Relaxed structures from a DFT study of CF4 adsorbed on bare Ta(110)

They can include metastable forms and reference structures, such as a clean host or a free molecule. Learned potentials proposed many of the starting structures, and made any amorphous part.

A slab (CF4Ta64), relaxed in r2SCAN+rVV10 with the first 32 atoms held:
69
Lattice="11.4097 0 0 -3.8032 10.7572 0 0 0 24" pbc="T T F"
Ta 0.951 1.345 5
Ta 3.803 1.345 5
Ta 6.656 1.345 5
Ta 9.508 1.345 5
Ta 0 4.034 5
Ta 2.852 4.034 5
Ta 5.705 4.034 5
Ta 8.557 4.034 5
Ta -0.951 6.723 5
Ta 1.902 6.723 5
Ta 4.754 6.723 5
Ta 7.606 6.723 5
Ta -1.902 9.412 5
Ta 0.951 9.412 5
Ta 3.803 9.412 5
Ta 6.656 9.412 5
Ta 0 0 7.329
Ta 2.852 0 7.329
Ta 5.705 0 7.329
Ta 8.557 0 7.329
Ta -0.951 2.689 7.329
Ta 1.902 2.689 7.329
Ta 4.754 2.689 7.329
Ta 7.606 2.689 7.329
Ta -1.902 5.379 7.329
Ta 0.951 5.379 7.329
Ta 3.803 5.379 7.329
Ta 6.656 5.379 7.329
Ta -2.852 8.068 7.329
Ta 0 8.068 7.329
Ta 2.852 8.068 7.329
Ta 5.705 8.068 7.329
Ta 0.951 1.344 9.65
Ta 9.508 1.345 9.65
Ta 0 4.034 9.65
Ta 8.558 4.034 9.65
Ta -0.95 6.723 9.65
Ta 7.607 6.724 9.65
Ta -1.901 9.413 9.65
Ta 0.951 9.412 9.65
Ta 3.804 9.413 9.65
Ta 6.656 9.413 9.65
Ta 3.803 1.344 9.65
Ta 6.656 1.344 9.65
Ta 2.852 4.034 9.65
Ta 5.705 4.034 9.65
Ta 1.902 6.723 9.65
Ta 4.754 6.723 9.65
Ta 0 0 11.886
Ta 2.853 0 11.885
Ta 8.558 0 11.886
Ta -0.95 2.689 11.886
Ta 1.901 2.69 11.884
Ta 4.755 2.689 11.883
Ta 7.61 2.687 11.883
Ta -1.9 5.379 11.886
Ta 0.949 5.378 11.886
Ta 3.801 5.381 11.885
Ta 6.657 5.378 11.883
Ta -2.852 8.068 11.885
Ta 0 8.068 11.886
Ta 2.852 8.07 11.886
Ta 5.705 8.069 11.884
Ta 1.902 10.755 11.886
F 4.195 5.133 15.523
F 5.087 3.161 15.557
F 6.349 4.92 15.565
C 5.203 4.409 15.99
F 5.178 4.421 17.311

A slab (CF4Ta64), relaxed in r2SCAN+rVV10 with the first 32 atoms held:
69
Lattice="11.4097 0 0 -3.8032 10.7572 0 0 0 24" pbc="T T F"
Ta 0.951 1.345 5
Ta 3.803 1.345 5
Ta 6.656 1.345 5
Ta 9.508 1.345 5
Ta 0 4.034 5
Ta 2.852 4.034 5
Ta 5.705 4.034 5
Ta 8.557 4.034 5
Ta -0.951 6.723 5
Ta 1.902 6.723 5
Ta 4.754 6.723 5
Ta 7.606 6.723 5
Ta -1.902 9.412 5
Ta 0.951 9.412 5
Ta 3.803 9.412 5
Ta 6.656 9.412 5
Ta 0 0 7.329
Ta 2.852 0 7.329
Ta 5.705 0 7.329
Ta 8.557 0 7.329
Ta -0.951 2.689 7.329
Ta 1.902 2.689 7.329
Ta 4.754 2.689 7.329
Ta 7.606 2.689 7.329
Ta -1.902 5.379 7.329
Ta 0.951 5.379 7.329
Ta 3.803 5.379 7.329
Ta 6.656 5.379 7.329
Ta -2.852 8.068 7.329
Ta 0 8.068 7.329
Ta 2.852 8.068 7.329
Ta 5.705 8.068 7.329
Ta 0.951 1.344 9.65
Ta 9.508 1.344 9.65
Ta 5.705 4.034 9.65
Ta 8.558 4.034 9.649
Ta -0.95 6.723 9.65
Ta 7.607 6.724 9.649
Ta -1.902 9.412 9.65
Ta 0.951 9.412 9.65
Ta 3.803 9.413 9.65
Ta 6.656 9.412 9.649
Ta 3.804 1.344 9.65
Ta 6.656 1.344 9.65
Ta 0 4.034 9.65
Ta 2.853 4.034 9.65
Ta 1.902 6.723 9.65
Ta 4.754 6.723 9.65
Ta 0 0 11.886
Ta 2.853 -0.001 11.884
Ta 8.558 0 11.886
Ta -0.951 2.689 11.886
Ta 1.902 2.691 11.883
Ta 4.758 2.687 11.883
Ta 7.61 2.689 11.885
Ta -1.901 5.378 11.887
Ta 0.949 5.379 11.885
Ta 3.802 5.378 11.884
Ta 6.657 5.378 11.883
Ta -2.852 8.068 11.886
Ta 0 8.068 11.886
Ta 2.853 8.069 11.886
Ta 5.705 8.068 11.885
Ta 1.903 10.754 11.885
F 4.664 2.85 15.466
F 3.818 4.842 15.535
F 2.526 3.111 15.677
C 3.712 3.604 15.999
F 3.845 3.615 17.314

A slab (CF4Ta64), relaxed in r2SCAN+rVV10 with the first 32 atoms held:
69
Lattice="11.4097 0 0 -3.8032 10.7572 0 0 0 24" pbc="T T F"
Ta 0.951 1.345 5
Ta 3.803 1.345 5
Ta 6.656 1.345 5
Ta 9.508 1.345 5
Ta 0 4.034 5
Ta 2.852 4.034 5
Ta 5.705 4.034 5
Ta 8.557 4.034 5
Ta -0.951 6.723 5
Ta 1.902 6.723 5
Ta 4.754 6.723 5
Ta 7.606 6.723 5
Ta -1.902 9.412 5
Ta 0.951 9.412 5
Ta 3.803 9.412 5
Ta 6.656 9.412 5
Ta 0 0 7.329
Ta 2.852 0 7.329
Ta 5.705 0 7.329
Ta 8.557 0 7.329
Ta -0.951 2.689 7.329
Ta 1.902 2.689 7.329
Ta 4.754 2.689 7.329
Ta 7.606 2.689 7.329
Ta -1.902 5.379 7.329
Ta 0.951 5.379 7.329
Ta 3.803 5.379 7.329
Ta 6.656 5.379 7.329
Ta -2.852 8.068 7.329
Ta 0 8.068 7.329
Ta 2.852 8.068 7.329
Ta 5.705 8.068 7.329
Ta 0.951 1.344 9.649
Ta 9.508 1.345 9.65
Ta -0.001 4.034 9.65
Ta 8.557 4.034 9.65
Ta -0.951 6.723 9.65
Ta 7.607 6.724 9.65
Ta -1.902 9.413 9.65
Ta 0.951 9.412 9.65
Ta 3.803 9.413 9.65
Ta 6.656 9.413 9.649
Ta 3.803 1.345 9.65
Ta 6.655 1.345 9.65
Ta 2.853 4.035 9.65
Ta 5.705 4.034 9.65
Ta 1.901 6.724 9.65
Ta 4.754 6.723 9.65
Ta 0 0 11.886
Ta 2.852 0 11.885
Ta 8.557 0.001 11.886
Ta 1.901 2.69 11.882
Ta 4.756 2.687 11.885
Ta 7.608 2.69 11.886
Ta 10.457 2.689 11.885
Ta -1.902 5.379 11.886
Ta 0.947 5.38 11.883
Ta 3.803 5.38 11.884
Ta 6.657 5.378 11.884
Ta -2.852 8.069 11.886
Ta 0 8.068 11.886
Ta 2.851 8.07 11.885
Ta 5.705 8.068 11.884
Ta 1.902 10.756 11.886
F 3.656 5.17 15.426
F 4.215 3.087 15.611
F 2.127 3.654 15.649
C 3.352 4.013 16.001
F 3.413 4.148 17.314

A slab (CF4Ta64), relaxed in r2SCAN+rVV10 with the first 32 atoms held:
69
Lattice="11.4097 0 0 -3.8032 10.7572 0 0 0 24" pbc="T T F"
Ta 0.951 1.345 5
Ta 3.803 1.345 5
Ta 6.656 1.345 5
Ta 9.508 1.345 5
Ta 0 4.034 5
Ta 2.852 4.034 5
Ta 5.705 4.034 5
Ta 8.557 4.034 5
Ta -0.951 6.723 5
Ta 1.902 6.723 5
Ta 4.754 6.723 5
Ta 7.606 6.723 5
Ta -1.902 9.412 5
Ta 0.951 9.412 5
Ta 3.803 9.412 5
Ta 6.656 9.412 5
Ta 0 0 7.329
Ta 2.852 0 7.329
Ta 5.705 0 7.329
Ta 8.557 0 7.329
Ta -0.951 2.689 7.329
Ta 1.902 2.689 7.329
Ta 4.754 2.689 7.329
Ta 7.606 2.689 7.329
Ta -1.902 5.379 7.329
Ta 0.951 5.379 7.329
Ta 3.803 5.379 7.329
Ta 6.656 5.379 7.329
Ta -2.852 8.068 7.329
Ta 0 8.068 7.329
Ta 2.852 8.068 7.329
Ta 5.705 8.068 7.329
Ta 0.951 1.344 9.649
Ta 3.803 1.345 9.65
Ta 6.656 1.345 9.65
Ta 9.508 1.345 9.649
Ta 0 4.034 9.65
Ta 8.557 4.034 9.65
Ta 7.607 6.724 9.65
Ta 3.803 9.413 9.65
Ta 6.656 9.413 9.65
Ta 2.853 4.034 9.65
Ta 5.705 4.034 9.65
Ta -0.951 6.723 9.65
Ta 1.901 6.723 9.65
Ta 4.754 6.723 9.65
Ta -1.902 9.413 9.65
Ta 0.951 9.413 9.65
Ta 0 0 11.886
Ta 2.852 0 11.887
Ta 5.705 0.001 11.886
Ta 8.557 0 11.885
Ta -0.951 2.689 11.885
Ta 1.902 2.688 11.883
Ta 4.755 2.687 11.886
Ta 7.607 2.689 11.886
Ta 0.95 5.38 11.883
Ta 3.806 5.377 11.884
Ta 6.658 5.379 11.886
Ta 9.506 5.379 11.886
Ta -2.853 8.068 11.886
Ta -0.003 8.07 11.884
Ta 2.851 8.068 11.883
Ta 5.706 8.068 11.884
F 3.483 5.568 15.478
F 1.322 5.684 15.519
F 2.506 7.495 15.596
C 2.444 6.226 15.973
F 2.465 6.156 17.292

A slab (CF4Ta64), relaxed in rev-vdW-DF2 with the first 32 atoms held:
69
Lattice="11.4314 0 0 -3.8105 10.7776 0 0 0 24.0456" pbc="T T F"
Ta 0.953 1.348 5.009
Ta 3.81 1.348 5.009
Ta 6.669 1.348 5.009
Ta 9.526 1.348 5.009
Ta 0 4.042 5.009
Ta 2.857 4.042 5.009
Ta 5.716 4.042 5.009
Ta 8.573 4.042 5.009
Ta -0.953 6.736 5.009
Ta 1.906 6.736 5.009
Ta 4.763 6.736 5.009
Ta 7.621 6.736 5.009
Ta -1.906 9.43 5.009
Ta 0.953 9.43 5.009
Ta 3.81 9.43 5.009
Ta 6.669 9.43 5.009
Ta 0 0 7.343
Ta 2.857 0 7.343
Ta 5.716 0 7.343
Ta 8.573 0 7.343
Ta -0.953 2.694 7.343
Ta 1.906 2.694 7.343
Ta 4.763 2.694 7.343
Ta 7.621 2.694 7.343
Ta -1.906 5.389 7.343
Ta 0.953 5.389 7.343
Ta 3.81 5.389 7.343
Ta 6.669 5.389 7.343
Ta -2.857 8.083 7.343
Ta 0 8.083 7.343
Ta 2.857 8.083 7.343
Ta 5.716 8.083 7.343
Ta 0.953 1.347 9.668
Ta 3.811 1.347 9.668
Ta 6.668 1.347 9.668
Ta 9.526 1.347 9.668
Ta 0 4.042 9.668
Ta 2.858 4.041 9.668
Ta 5.716 4.042 9.668
Ta 8.573 4.042 9.668
Ta -0.953 6.736 9.668
Ta 1.905 6.736 9.668
Ta 4.763 6.736 9.668
Ta 7.621 6.736 9.668
Ta -1.905 9.431 9.668
Ta 0.953 9.431 9.668
Ta 3.811 9.431 9.668
Ta 6.668 9.431 9.668
Ta 0 0 11.903
Ta 2.858 0 11.903
Ta 5.715 0.001 11.903
Ta 8.574 0 11.903
Ta -0.953 2.694 11.903
Ta 1.905 2.694 11.902
Ta 4.763 2.693 11.903
Ta 7.621 2.695 11.903
Ta -1.906 5.389 11.903
Ta 0.952 5.389 11.9
Ta 3.812 5.388 11.9
Ta 6.67 5.389 11.903
Ta -2.858 8.083 11.903
Ta -0.001 8.084 11.902
Ta 2.858 8.083 11.901
Ta 5.716 8.083 11.902
F 3.492 5.57 15.717
F 1.314 5.715 15.76
F 2.53 7.527 15.802
C 2.453 6.255 16.205
F 2.477 6.208 17.538

A slab (CF4Ta64), relaxed in vdW-DF2 with the first 32 atoms held:
69
Lattice="11.7143 0 0 -3.9048 11.0444 0 0 0 24.6408" pbc="T T F"
Ta 0.976 1.381 5.133
Ta 3.905 1.381 5.133
Ta 6.834 1.381 5.133
Ta 9.762 1.381 5.133
Ta 0 4.142 5.133
Ta 2.928 4.142 5.133
Ta 5.857 4.142 5.133
Ta 8.786 4.142 5.133
Ta -0.976 6.902 5.133
Ta 1.953 6.902 5.133
Ta 4.881 6.902 5.133
Ta 7.809 6.902 5.133
Ta -1.953 9.663 5.133
Ta 0.976 9.663 5.133
Ta 3.905 9.663 5.133
Ta 6.834 9.663 5.133
Ta 0 0 7.525
Ta 2.928 0 7.525
Ta 5.857 0 7.525
Ta 8.786 0 7.525
Ta -0.976 2.761 7.525
Ta 1.953 2.761 7.525
Ta 4.881 2.761 7.525
Ta 7.809 2.761 7.525
Ta -1.953 5.523 7.525
Ta 0.976 5.523 7.525
Ta 3.905 5.523 7.525
Ta 6.834 5.523 7.525
Ta -2.928 8.283 7.525
Ta 0 8.283 7.525
Ta 2.928 8.283 7.525
Ta 5.857 8.283 7.525
Ta 0.976 1.38 9.906
Ta 3.905 1.38 9.906
Ta 6.833 1.38 9.907
Ta 9.762 1.38 9.907
Ta 0 4.141 9.906
Ta 2.929 4.141 9.906
Ta 5.858 4.141 9.907
Ta 8.786 4.141 9.906
Ta -0.976 6.903 9.907
Ta 1.953 6.903 9.906
Ta 4.882 6.903 9.906
Ta 7.81 6.903 9.906
Ta -1.952 9.664 9.907
Ta 0.976 9.664 9.907
Ta 3.905 9.664 9.906
Ta 6.834 9.664 9.907
Ta 0 0 12.192
Ta 2.929 0 12.193
Ta 5.857 0.001 12.193
Ta 8.786 0 12.192
Ta -0.976 2.761 12.192
Ta 1.953 2.76 12.191
Ta 4.882 2.76 12.192
Ta 7.81 2.761 12.192
Ta -1.953 5.522 12.193
Ta 0.976 5.522 12.19
Ta 3.907 5.521 12.188
Ta 6.835 5.522 12.192
Ta -2.928 8.283 12.193
Ta 0 8.284 12.192
Ta 2.928 8.283 12.19
Ta 5.858 8.283 12.191
F 3.714 5.661 16.034
F 1.513 5.812 16.089
F 2.746 7.642 16.134
C 2.667 6.354 16.536
F 2.697 6.3 17.884
